Relaxed structures: amorphous SiO2/HfO2 with an oxide layer of 75% W and 25% Zr

Each slab has the added oxide between SiO2 below and HfO2 above. Learned potentials melted, quenched and relaxed it. DFT then relaxed only its middle, for up to 12 steps.

A slab (Hf24O118Si24W6Zr2), relaxed in r2SCAN:
174
Lattice="10.5 0 0 0 10.5 0 0 0 30" pbc="T T F"
O 7.79 6.24 5.066
O 4.939 6.402 5.118
O 10.41 6.859 5.056
O 6.233 4.165 5.291
O 9.533 4.225 5.396
O 2.525 7.428 5.441
O 0.733 9.463 5.428
O 2.498 0.951 5.606
Si 6.339 5.727 5.621
Si 9.263 5.832 5.649
O 10.414 1.648 5.713
O 7.831 2.153 5.688
Si 0.988 7.881 5.777
O 5.089 1.95 5.85
Si 1.001 0.464 6.054
Si 9.294 2.764 6.122
Si 6.422 2.822 6.159
Si 3.802 6.824 6.233
Si 3.625 1.691 6.518
O 2.949 3.075 7.005
O 6.349 5.993 7.228
O 4.55 7.909 7.198
O 3.467 5.588 7.266
O 9.305 6.053 7.273
O 0.857 7.606 7.379
O 1.061 4.887 7.616
O 0.977 0.293 7.66
O 9.174 3.035 7.746
O 6.599 3.22 7.746
O 7.126 8.416 7.703
O 3.947 0.714 7.751
Si 2.572 4.368 7.879
Si 5.906 7.375 7.933
Si 0.24 6.236 8.009
O 9.079 9.995 8.392
O 6.504 0.295 8.496
Si 7.905 3.385 8.723
Si 7.565 9.588 8.722
Si 0.051 10.419 8.888
Si 4.955 0.506 9.032
O 2.83 4.15 9.456
O 10.474 6.548 9.543
O 5.678 7.049 9.478
O 8.007 4.784 9.56
O 0.822 9.281 9.726
O 10.419 1.221 9.809
O 4.429 9.652 9.777
O 7.96 2.273 9.91
O 7.404 8.9 10.226
O 4.975 1.612 10.268
Si 6.452 7.659 10.754
Si 2.277 4.167 10.989
O 1.275 2.89 11.134
Si 0.226 6.419 11.124
Si 8.068 5.137 11.164
Si 0.37 1.576 11.307
O 1.582 5.598 11.299
Si 1.179 9.168 11.29
Si 4.21 9.244 11.342
Si 8.014 2.297 11.528
O 7.22 6.459 11.483
O 2.706 8.735 11.569
O 9.547 5.498 11.709
O 0.307 7.893 11.827
O 5.3 8.142 11.768
O 0.932 0.157 11.925
Si 5.333 1.356 11.881
O 6.957 1.183 12.011
O 7.605 3.809 11.978
O 9.506 1.954 12.147
O 3.365 4.103 12.143
O 4.507 0.015 12.284
O 4.952 2.356 13.051
O 1.757 2.176 13.681
Zr 3.383 3.225 13.915
O 0.26 7.149 14.839
O 0.439 10.329 14.797
Hf 0.259 1.983 14.935
O 10.394 4.122 14.857
O 2.497 4.798 15.057
O 5.018 6.992 15.202
O 6.17 10.187 15.216
O 2.796 9.446 15.271
O 8.776 1.363 15.355
O 8.72 9.051 15.417
W 0.888 5.465 15.545
W 1.046 8.802 15.514
O 4.152 2.173 15.696
W 7.842 10.42 15.945
Zr 4.334 0.142 15.984
O 2.254 7.139 16.068
O 1.476 2.257 16.385
O 6.03 4.015 16.435
W 4.023 7.234 16.563
O 0.575 5.306 17.239
O 0.62 8.914 17.174
O 5.887 1.222 17.297
W 5.15 2.86 17.337
O 4.463 8.842 17.345
O 4.162 5.843 17.621
O 3.304 0.548 17.675
O 7.938 10.315 17.72
O 0.314 0.757 17.942
O 3.486 3.222 18.15
W 1.801 1.741 18.223
O 1.134 3.145 19.032
O 5.858 3.479 19.111
O 8.959 3.548 19.343
O 2.206 8.555 19.334
O 9.118 6.061 19.418
O 9.2 8.688 19.383
Hf 0.451 9.758 19.422
O 5.807 6.085 19.474
O 5.851 9.048 19.538
Hf 3.902 9.84 19.451
Hf 4.025 4.99 19.649
O 2.149 5.68 19.606
Hf 0.26 4.861 19.746
O 2.032 0.657 19.76
Hf 7.474 4.968 19.818
Hf 7.689 10.061 19.761
O 4.606 0.995 20.17
O 9.618 0.574 20.27
O 7.283 1.268 20.69
Hf 9.103 2.37 20.945
Hf 5.597 2.392 20.985
Hf 2.17 7.369 20.996
Hf 9.212 7.458 21.008
Hf 5.741 7.558 20.973
O 3.999 6.448 21.111
O 4.143 3.781 21.25
O 0.392 6.34 21.224
O 7.459 6.384 21.303
O 0.48 8.876 21.34
O 3.899 8.933 21.328
O 0.132 3.694 21.379
O 7.373 3.698 21.413
O 7.531 8.915 21.438
O 2.169 2.503 23.07
O 5.667 2.502 23.07
O 9.168 2.502 23.072
O 2.166 7.752 23.072
O 5.668 7.752 23.074
O 9.168 7.752 23.074
O 2.171 5.028 23.264
O 5.667 5.027 23.267
O 9.169 5.026 23.27
O 2.169 10.277 23.266
O 5.67 10.277 23.266
O 9.167 10.276 23.271
Hf 0.419 3.914 23.555
Hf 3.919 3.913 23.555
Hf 7.417 3.914 23.555
Hf 0.418 9.163 23.558
Hf 3.918 9.164 23.555
Hf 7.418 9.163 23.56
Hf 2.17 1.25 24.654
Hf 5.669 1.248 24.654
Hf 9.168 1.248 24.655
Hf 2.17 6.497 24.654
Hf 5.668 6.498 24.656
Hf 9.169 6.498 24.656
O 0.419 2.54 25.025
O 3.918 2.541 25.027
O 7.414 2.54 25.026
O 0.418 7.788 25.028
O 3.914 7.791 25.026
O 7.418 7.79 25.031
O 0.419 0.101 25.081
O 3.92 0.101 25.08
O 7.417 0.101 25.085
O 0.421 5.348 25.079
O 3.919 5.35 25.083
O 7.417 5.351 25.08

A slab (Hf24O118Si24W6Zr2), relaxed in r2SCAN:
174
Lattice="10.5 0 0 0 10.5 0 0 0 30" pbc="T T F"
O 7.074 5.351 5.017
O 8.519 3.264 5.088
O 4.987 6.878 5.177
O 9.658 9.838 5.208
O 0.181 1.954 5.356
O 0.359 4.674 5.368
O 2.232 6.563 5.447
O 10.15 7.222 5.379
O 5.812 2.971 5.455
O 3.707 4.437 5.491
O 7.643 7.976 5.457
Si 7.146 3.866 5.685
Si 6.57 6.749 5.667
Si 9.993 3.36 5.779
Si 3.713 6.039 5.839
Si 0.732 6.16 5.948
Si 9.18 8.419 5.884
Si 0.029 0.477 6.008
O 3.584 1.677 6.1
Si 4.358 3.107 6.189
O 1.559 10.446 6.216
Si 2.772 0.63 7.058
O 7.267 3.893 7.31
O 6.54 6.491 7.255
O 9.819 3.483 7.391
O 3.912 6.239 7.443
O 9.779 0.637 7.452
O 9.44 8.628 7.503
O 0.684 6.24 7.578
O 3.672 9.899 7.66
O 4.418 3.445 7.759
O 2.139 1.494 8.286
Si 8.556 4.02 8.265
Si 5.299 6.483 8.267
Si 9.726 9.904 8.528
O 8.817 5.601 8.588
O 5.295 7.992 8.82
Si 10.289 6.213 8.921
Si 4.17 9.135 9.002
Si 4.456 3.952 9.272
O 5.431 5.274 9.345
O 0.607 10.201 9.432
O 8.455 9.994 9.531
O 8.35 3.11 9.584
Si 1.389 1.152 9.687
O 10.272 7.622 9.767
O 2.986 8.354 9.812
O 3.036 4.443 9.934
O 0.373 5.148 9.996
O 4.871 10.231 9.956
O 0.229 2.178 10.117
O 4.886 2.665 10.162
O 2.577 1.326 10.798
Si 9.296 2.531 10.773
Si 8.303 10.15 11.148
Si 3.917 2.104 11.364
Si 3.005 7.917 11.39
Si 10.401 7.887 11.395
O 8.659 1.214 11.489
Si 2.896 4.785 11.536
Si 5.184 10.057 11.543
Si 0.01 5.017 11.578
O 3.393 6.347 11.687
O 6.797 9.815 11.688
O 9.505 3.768 11.824
O 9.385 9.095 11.797
O 1.449 8.169 11.851
O 9.934 6.463 12.075
O 4.192 8.845 12.067
O 4.748 0.984 12.209
O 3.644 3.487 12.228
O 1.443 4.729 12.247
O 1.295 1.635 13.352
W 0.855 1.598 15.001
O 9.785 2.55 15.038
O 5.296 9.857 14.962
O 4.456 2.201 15.24
O 2.587 0.303 15.401
O 0.183 -0.001 15.613
O 6.677 3.373 15.578
O 3.956 5.063 15.615
O 2.118 7.924 15.621
W 4.396 0.439 15.909
O 1.763 2.731 16.15
W 4.969 3.744 16.251
Hf 8.426 2.958 16.46
Zr 1.579 9.426 16.715
Hf 2.839 6.536 16.784
O 8.464 0.886 16.916
O 8.581 4.961 16.965
O 5.452 0.897 17.323
O 1.688 5.011 17.282
O 5.928 5.111 17.275
O 3.441 10.024 17.561
O 4.195 3.135 17.764
O 10.2 2.994 17.875
W 1.403 3.355 18.048
O 4.234 7.177 17.95
O 10.315 9.484 18.081
O 7.393 3.072 18.22
O 1.739 7.818 18.224
W 7.414 5.121 18.342
O 7.261 9.327 18.31
W 8.693 10.343 18.324
O 2.156 1.754 18.558
Hf 4.087 1.152 18.899
O 7.612 6.817 18.866
Hf 3.602 8.239 19.488
O 8.643 1.145 19.613
O 1.669 4.147 19.708
O 8.642 4.48 19.823
O 6.073 4.574 19.82
O 5.079 9.751 19.836
O 2.076 9.711 19.927
O 5.692 1.775 19.992
Hf 0.518 8.33 20
Zr 6.877 8.282 20.235
O 9.016 9.171 20.176
Hf 7.312 2.83 20.31
O 5.106 7.234 20.553
O 10.404 6.588 20.724
O 2.337 7.148 20.685
O 3.538 1.39 20.946
Hf 1.858 5.307 21.361
O 0.226 1.343 21.456
Hf 5.599 5.521 21.504
Hf 9.008 5.458 21.543
O 7.405 6.745 21.527
Hf 1.964 0.336 21.595
Hf 9.103 0.27 21.571
Hf 5.383 0.395 21.578
O 7.417 1.459 21.821
O 3.736 4.677 21.886
O 6.999 9.463 21.893
O 7.232 4.167 22.03
O 0.342 9.312 21.952
O 0.196 4.365 22.082
O 3.757 9.645 22.125
O 1.98 0.183 23.667
O 5.485 0.18 23.667
O 8.982 0.183 23.67
O 1.979 5.434 23.669
O 5.484 5.43 23.664
O 8.985 5.431 23.664
O 1.983 2.904 23.863
O 5.483 2.902 23.857
O 8.984 2.903 23.866
O 1.982 8.155 23.866
O 5.484 8.152 23.86
O 8.982 8.154 23.861
Hf 3.733 4.018 24.148
Hf 7.234 4.017 24.147
Hf 3.734 9.267 24.149
Hf 0.234 4.019 24.152
Hf 0.231 9.27 24.153
Hf 7.233 9.269 24.151
Hf 5.483 1.432 25.25
Hf 5.484 6.68 25.25
Hf 1.983 1.431 25.253
Hf 8.982 1.431 25.256
Hf 1.982 6.682 25.254
Hf 8.982 6.681 25.25
O 0.233 0.137 25.627
O 3.732 0.135 25.621
O 7.233 0.137 25.626
O 0.231 5.386 25.627
O 3.735 5.384 25.622
O 7.234 5.386 25.62
O 0.233 2.58 25.68
O 3.734 2.577 25.675
O 7.229 2.579 25.677
O 0.23 7.829 25.678
O 3.734 7.826 25.676
O 7.232 7.828 25.677

A slab (Hf24O118Si24W6Zr2), relaxed in r2SCAN:
174
Lattice="10.5 0 0 0 10.5 0 0 0 30" pbc="T T F"
O 1.726 0.815 5.082
O 8.563 4.352 5.135
O 8.873 7.211 5.215
O 9.904 9.843 5.203
O 4.494 1.259 5.28
O 7.326 1.817 5.405
O 9.898 2.016 5.44
O 2.766 3.223 5.463
Si 0.227 0.651 5.744
O 5.592 3.574 5.687
O 6.58 5.995 5.744
Si 2.967 1.622 5.774
Si 8.563 2.838 5.821
Si 8.208 5.837 5.791
Si 5.797 2.002 5.948
O 1.761 5.754 5.967
Si 9.53 8.482 6.03
Si 2.728 4.519 6.416
Si 5.654 4.928 6.552
O 0.451 7.987 6.584
O 4.114 5.325 6.678
Si 1.43 6.865 7.118
O 8.553 8.902 7.244
O 0.432 0.506 7.359
O 2.876 1.287 7.368
O 8.455 3.114 7.435
O 8.64 5.703 7.362
O 5.712 1.647 7.519
O 2.737 7.598 7.749
O 2.188 3.916 7.832
O 6.353 4.644 7.998
Si 7.969 4.474 8.209
Si 1.719 0.686 8.343
O 0.811 6.047 8.37
Si 8.082 9.222 8.741
O 6.681 10.021 8.662
Si 6.004 0.964 8.922
O 2.215 9.801 8.998
Si 1.57 4.794 9.054
Si 2.844 8.338 9.21
O 8.038 7.77 9.512
O 1.418 1.661 9.603
O 6.962 2.062 9.669
O 8.282 4.99 9.684
O 9.042 10.142 9.714
O 4.372 8.286 9.775
O 4.727 0.664 9.878
O 2.858 5.246 9.944
O 0.481 4.262 10.141
O 6.046 6.282 10.24
Si 7.662 6.395 10.287
O 1.976 7.627 10.415
Si 5.146 7.428 10.947
Si 1.423 1.48 11.225
Si 2.601 6.311 11.155
Si 6.892 2.283 11.276
Si 9.129 10.481 11.312
Si 4.452 0.939 11.476
O 0.073 0.656 11.605
O 2.848 0.86 11.68
O 5.325 2.32 11.697
O 7.774 0.949 11.785
O 7.578 3.601 11.784
Si 0.684 4.283 11.766
O 8.191 6.232 11.82
O 3.991 6.71 11.853
O 6.163 8.233 11.878
O 1.389 2.868 12.058
O 1.611 5.562 12.2
O 8.765 9.29 12.306
Si 8.307 4.799 12.567
O 5.133 10.485 12.563
O 9.863 4.391 12.664
Zr 6.886 9.651 13.035
O 7.602 4.858 14.007
O 5.62 2.432 14.514
O 8.187 0.542 14.695
O 5.117 5.068 14.867
O 6.421 9.228 14.953
O 3.898 7.442 15.213
O 3.192 3.361 15.411
O 3.567 0.496 15.467
W 6.619 4.285 15.52
Hf 3.278 5.623 15.689
W 4.455 2.174 15.817
O 8.025 3.087 15.867
Hf 4.587 9.039 16.008
W 7.58 0.059 16.244
O 1.41 6.453 16.152
O 0.6 1.606 16.366
O 5.896 0.601 16.623
O 7.143 5.639 16.592
O 5.556 3.32 16.841
O 8.342 8.988 16.757
Hf 9.721 2.898 16.916
O 10.128 4.801 16.881
Zr 2.05 0.464 17.082
O 3.063 9.184 17.331
O 8.535 1.11 17.549
O 3.598 5.255 17.49
Hf 7.386 7.351 17.549
O 5.689 8.286 17.459
O 3.447 1.696 17.707
W 0.53 6.29 17.748
O 9.357 6.922 18.362
O 1.42 7.652 18.582
O 9.749 2.845 18.929
O 1.188 5.103 18.918
O 1.654 0.088 19.073
O 7.244 2.994 19.25
O 7.337 0.001 19.37
O 2.064 2.957 19.394
O 4.493 3.179 19.41
O 7.054 6.826 19.395
Hf 3.143 8.626 19.404
O 4.26 10.482 19.425
Hf 3.27 4.876 19.475
O 3.947 6.813 19.541
W 8.332 1.572 19.558
W 3.397 1.652 19.786
Hf 8.811 6.93 20.61
O 9.892 8.58 20.617
O 9.766 1.187 20.677
Hf 0.54 3.751 20.695
Hf 6.028 3.464 20.847
O 9.82 5.232 20.822
Hf 0.613 10.073 20.827
Hf 5.903 10.262 20.823
Hf 5.632 6.826 20.876
O 4.765 8.652 20.911
O 4.732 5 20.988
O 4.806 1.602 21.12
O 2.136 8.81 21.145
O 2.219 1.343 21.231
O 2.1 4.838 21.236
O 7.334 1.632 21.266
O 7.224 5.175 21.307
O 7.278 8.381 21.33
O 0.839 3.303 22.9
O 6.089 3.304 22.906
O 0.837 6.805 22.901
O 6.086 6.806 22.906
O 0.836 10.303 22.901
O 6.085 10.304 22.907
O 3.368 3.304 23.1
O 8.616 3.305 23.103
O 3.365 6.804 23.1
O 8.614 6.807 23.104
O 3.364 10.305 23.101
O 8.613 10.305 23.104
Hf 2.253 1.555 23.384
Hf 7.503 1.555 23.392
Hf 2.255 5.053 23.385
Hf 7.504 5.055 23.39
Hf 2.252 8.554 23.385
Hf 7.501 8.556 23.393
Hf 4.839 3.303 24.49
Hf 10.091 3.304 24.488
Hf 4.837 6.803 24.491
Hf 10.09 6.805 24.488
Hf 4.836 10.304 24.491
Hf 10.09 10.304 24.488
O 0.885 1.555 24.856
O 3.692 1.555 24.913
O 6.134 1.554 24.863
O 8.944 1.555 24.916
O 0.885 5.052 24.856
O 3.693 5.054 24.914
O 6.134 5.054 24.86
O 8.946 5.057 24.916
O 0.885 8.555 24.859
O 3.692 8.554 24.912
O 6.133 8.554 24.866
O 8.945 8.556 24.917

A slab (Hf24O118Si24W6Zr2), relaxed in r2SCAN:
174
Lattice="10.5 0 0 0 10.5 0 0 0 30" pbc="T T F"
O 9.453 1.031 5.068
O 2.692 1.472 5.081
O 0.976 9.902 5.06
O 3.265 4.152 5.303
O 4.354 6.725 5.326
O 9.105 8.671 5.267
O 3.424 9.337 5.253
O 8.498 3.562 5.45
Si 9.963 10.041 5.58
O 0.69 3.065 5.699
O 5.934 4.643 5.738
Si 2.359 10.477 5.675
Si 2.338 2.895 5.831
O 8.193 6.123 5.794
Si 9.647 2.476 5.863
Si 4.397 5.188 5.941
Si 4.208 8.184 6.073
Si 7.524 4.675 6.178
Si 8.807 7.499 6.4
O 5.645 8.907 6.352
O 9.979 10.101 7.202
O 2.252 0.192 7.307
O 10.143 7.243 7.263
O 9.347 2.107 7.426
O 2.799 2.696 7.387
O 3.351 7.867 7.426
O 3.961 5.355 7.51
O 7.769 8.031 7.507
Si 6.704 9.219 7.537
O 7.481 0.161 7.554
O 7.533 4.379 7.764
Si 9.003 0.622 7.983
Si 2.952 1.328 8.252
Si 3.072 6.487 8.262
O 1.5 6.109 8.395
O 4.458 0.77 8.516
O 9.871 4.851 8.622
Si 10.465 6.366 8.57
O 5.985 9.284 9.031
Si 8.416 4.338 9.125
O 9.253 0.558 9.567
Si 4.737 10.136 9.639
O 2.447 1.608 9.768
O 3.552 6.502 9.793
O 8.358 2.94 9.921
O 9.969 7.17 9.9
O 3.531 9.083 9.857
O 8.035 5.475 10.254
Si 8.926 1.648 10.722
Si 3.708 7.761 10.78
O 4.577 0.521 11.033
Si 3.357 1.627 11.138
Si 9.12 6.438 11.082
O 4.079 3.04 11.406
O 5.198 7.663 11.367
O 10.263 2.027 11.541
O 7.833 0.978 11.718
O 2.552 7.855 11.901
O 6.474 4.208 12.02
O 10.322 5.683 11.951
O 8.122 7.157 12.088
Zr 6.264 6.221 12.2
O 2.257 1.425 12.319
Si 4.971 3.831 12.502
Si 0.821 2.027 12.768
O 4.417 5.304 12.788
Si 7.675 0.295 13.177
O 0.962 3.598 13.238
O 6.31 9.814 13.191
Si 2.206 8.17 13.436
O 1.042 9.27 13.576
O 8.969 9.918 13.575
W 0.372 5.295 13.705
O 5.111 2.838 13.835
O 0.254 1.219 14.027
O 1.482 6.778 13.968
O 5.863 7.131 14.038
O 3.578 8.667 14.197
O 7.399 1.454 14.275
Si 10.406 10.159 14.329
O 9.311 5.417 14.352
W 5.54 8.78 14.536
W 5.867 2.009 15.3
O 5.147 0.382 15.406
O 7.048 8.859 15.483
O 0.982 4.833 15.607
O 2.61 0.672 15.67
O 10.358 9.827 15.892
O 4.875 2.895 16.506
O 4.778 8.726 16.468
O 7.178 2.289 16.701
O 6.588 4.898 16.734
W 3.42 10.151 16.77
W 0.931 4.908 17.392
O 8.899 7.683 17.414
Hf 6.828 8.552 17.502
O 1.799 6.445 17.734
O 2.024 9.44 17.702
O 1.958 3.499 17.81
W 6.376 3.621 17.834
O 9.673 5.007 17.808
Zr 10.052 9.367 17.8
O 8.096 10.103 17.758
O 3.973 0.563 18.17
O 6.585 6.868 18.454
O 4.832 3.889 18.801
Hf 8.408 6.373 18.888
O 9.976 0.508 19.121
O 6.124 9.312 19.249
O 7.235 4.503 19.289
O 6.662 1.578 19.52
O 0.75 8.417 19.523
O 1.02 4.917 19.648
O 1.893 1.507 19.734
Hf 2.635 3.462 19.832
Hf 2.16 6.754 19.807
O 8.611 8.46 19.81
Hf 2.569 10.085 19.803
Hf 7.938 10.495 19.773
O 3.568 8.194 19.956
O 3.54 5.395 20.281
Hf 5.53 4.759 20.698
O 9.272 6.291 20.738
O 9.493 2.984 20.838
Hf 0.172 1.361 20.927
Hf 5.338 8.621 20.923
O 4.188 10.45 20.918
O 4.183 2.986 20.993
Hf 5.528 1.534 21.15
Hf 10.086 8.397 21.225
Hf 10.298 4.669 21.324
O 6.039 6.685 21.314
O 9.375 10.316 21.386
O 1.435 3.253 21.529
O 1.398 10.072 21.458
O 6.676 10.189 21.526
O 6.585 3.276 21.587
O 1.179 6.774 21.552
O 3.126 1.438 23.137
O 8.377 1.437 23.138
O 3.126 4.932 23.135
O 8.375 4.934 23.139
O 3.124 8.437 23.132
O 8.373 8.435 23.137
O 0.598 1.44 23.333
O 5.848 1.433 23.326
O 0.596 4.936 23.331
O 5.847 4.93 23.331
O 0.596 8.437 23.332
O 5.846 8.431 23.329
Hf 1.716 3.188 23.621
Hf 6.966 3.182 23.619
Hf 1.71 6.686 23.616
Hf 6.961 6.681 23.62
Hf 1.712 10.188 23.619
Hf 6.963 10.183 23.619
Hf 4.38 1.431 24.72
Hf 9.629 1.437 24.724
Hf 4.377 4.929 24.72
Hf 9.628 4.934 24.723
Hf 4.375 8.431 24.717
Hf 9.625 8.435 24.722
O 0.277 3.188 25.149
O 3.085 3.186 25.096
O 5.527 3.178 25.145
O 8.334 3.185 25.096
O 0.273 6.684 25.145
O 3.081 6.687 25.088
O 5.522 6.68 25.144
O 8.33 6.688 25.095
O 0.273 10.187 25.144
O 3.082 10.183 25.092
O 5.524 10.182 25.142
O 8.332 10.185 25.095

A slab (Hf24O118Si24W6Zr2), relaxed in r2SCAN:
174
Lattice="10.5 0 0 0 10.5 0 0 0 31" pbc="T T F"
O 9.097 1.572 5.495
O 8.231 4.339 5.583
O 7.171 6.848 5.585
O 8.261 9.441 5.641
O 0.413 10.182 5.884
Si 9.341 0.075 6.146
O 3.192 10.084 6.236
Si 8.939 3.014 6.287
O 5.529 4.785 6.255
Si 7.1 5.345 6.265
Si 7.196 8.347 6.273
O 5.653 8.899 6.291
O 5.599 0.946 6.469
O 2.897 3.779 6.708
O 10.487 3.394 6.798
Si 4.717 10.113 6.856
Si 1.708 10.411 6.868
O 1.726 1.472 7.307
O 7.702 2.66 7.311
Si 4.393 4.19 7.314
Si 1.526 3.075 7.372
Si 6.295 1.896 7.608
O 9.164 0.213 7.764
O 7.541 5.536 7.825
O 7.702 8.119 7.802
O 5.116 2.912 8.01
O 1.435 9.415 8.124
O 4.138 5.215 8.547
O 4.487 10.1 8.465
O 6.744 0.899 8.799
Si 7.386 6.855 8.769
O 1.603 3.578 8.905
Si 8.28 0.438 9.084
O 5.848 6.997 9.268
Si 0.39 9.52 9.485
O 8.865 1.747 9.805
Si 4.999 5.717 9.827
O 9.193 9.659 9.778
O 8.449 6.832 9.959
Si 4.779 10.173 10.091
O 0.922 0.308 10.345
O 0.806 8.185 10.311
O 6.117 4.637 10.359
Si 1.342 3.845 10.453
O 3.921 0.895 10.689
O 6.29 10.215 10.886
O 10.374 3.449 10.98
O 1.563 5.355 10.957
O 4.046 6.145 11.043
O 4.462 8.792 10.968
O 2.631 3.111 11.062
Si 9.185 2.378 11.237
Si 8.342 6.941 11.577
Si 3.203 1.823 11.799
O 7.787 2.988 11.767
Si 6.921 4.352 11.766
O 7.073 7.901 11.931
Si 0.678 7.997 11.926
Si 5.857 8.943 11.869
Si 0.649 0.415 11.964
Si 2.728 5.896 11.955
O 7.999 5.48 12.114
O 9.784 1.252 12.246
O 9.748 7.316 12.241
O 1.941 1.163 12.545
O 1.984 7.224 12.528
O 0.588 9.454 12.627
O 4.224 2.396 12.901
O 5.821 4.439 12.914
O 3.227 4.921 13.175
O 5.427 9.161 13.44
Si 4.451 3.884 13.523
O 3.246 0.069 14.441
O 6.022 0.865 14.907
W 4.753 10.034 14.967
O 4.762 3.675 15.087
O 8.285 6.374 15.36
O 7.62 3.021 15.535
O 10.308 2.781 15.969
Hf 5.698 2.406 16.195
O 4.427 8.815 16.33
O 2.636 3.239 16.48
O 4.455 0.801 16.765
O 1.463 0.639 16.877
O 8.672 0.819 16.857
O 8.204 8.567 16.924
W 8.702 2.99 16.952
W 8.36 6.669 17.031
W 1.229 2.305 17.168
O 3.797 5.859 17.282
O 8.709 4.699 17.392
O 1.372 4.913 17.738
O 10.011 6.86 17.824
O 4.696 3.169 17.874
O 6.781 6.429 17.934
O 7.139 2.515 17.996
W 3.184 4.467 18.024
W 8.329 10.052 18.006
Zr 4.249 9.886 18.076
O 6.398 9.894 18.191
O 10.149 2.609 18.403
O 9.948 9.604 18.652
O 2.178 2.472 18.83
Zr 0.813 6.285 19.296
O 2.812 10.409 19.538
Hf 5.814 3.029 19.601
O 4.672 4.847 19.554
O 8.019 0.457 19.742
O 2.182 7.843 19.689
O 4.901 8.282 19.687
O 5.127 0.962 19.756
O 7.148 4.566 19.944
O 2.295 4.769 19.875
Hf 6.22 6.433 19.933
O 7.473 8.119 19.953
Hf 0.897 9.555 20.205
Hf 0.79 3.049 20.256
O 10.142 4.858 20.266
O 0.367 1.035 20.381
Hf 6.237 9.816 20.357
O 10.336 7.61 20.507
Hf 3.558 0.964 21.233
O 4.601 2.871 21.255
Hf 3.492 8.02 21.331
Hf 8.524 4.341 21.423
Hf 3.601 4.715 21.447
Hf 9.05 1.012 21.471
O 4.853 6.399 21.511
Hf 8.751 8.11 21.504
O 7.414 2.615 21.713
O 9.886 2.847 21.735
O 9.975 9.721 21.73
O 4.704 9.832 21.716
O 2.172 2.769 21.778
O 7.675 6.271 21.796
O 2.301 6.309 21.929
O 2.17 9.681 21.867
O 7.477 9.805 21.951
O 3.366 1.006 23.526
O 8.618 1.013 23.533
O 3.369 4.509 23.528
O 8.619 4.503 23.533
O 3.368 8.007 23.532
O 8.618 8.008 23.532
O 0.839 1.007 23.722
O 6.091 1.009 23.722
O 0.841 4.509 23.724
O 6.091 4.507 23.726
O 0.839 8.008 23.726
O 6.092 8.007 23.727
Hf 1.955 2.758 24.008
Hf 7.208 2.758 24.018
Hf 1.956 6.259 24.014
Hf 7.205 6.257 24.016
Hf 1.956 9.758 24.012
Hf 7.205 9.759 24.014
Hf 4.619 1.006 25.112
Hf 9.871 1.007 25.116
Hf 4.619 4.505 25.114
Hf 9.871 4.506 25.117
Hf 4.62 8.006 25.115
Hf 9.87 8.007 25.116
O 0.519 2.756 25.537
O 3.325 2.758 25.482
O 5.766 2.755 25.54
O 8.576 2.761 25.496
O 0.517 6.257 25.54
O 3.325 6.258 25.489
O 5.767 6.256 25.54
O 8.576 6.259 25.489
O 0.517 9.758 25.54
O 3.325 9.762 25.487
O 5.766 9.757 25.538
O 8.575 9.761 25.487
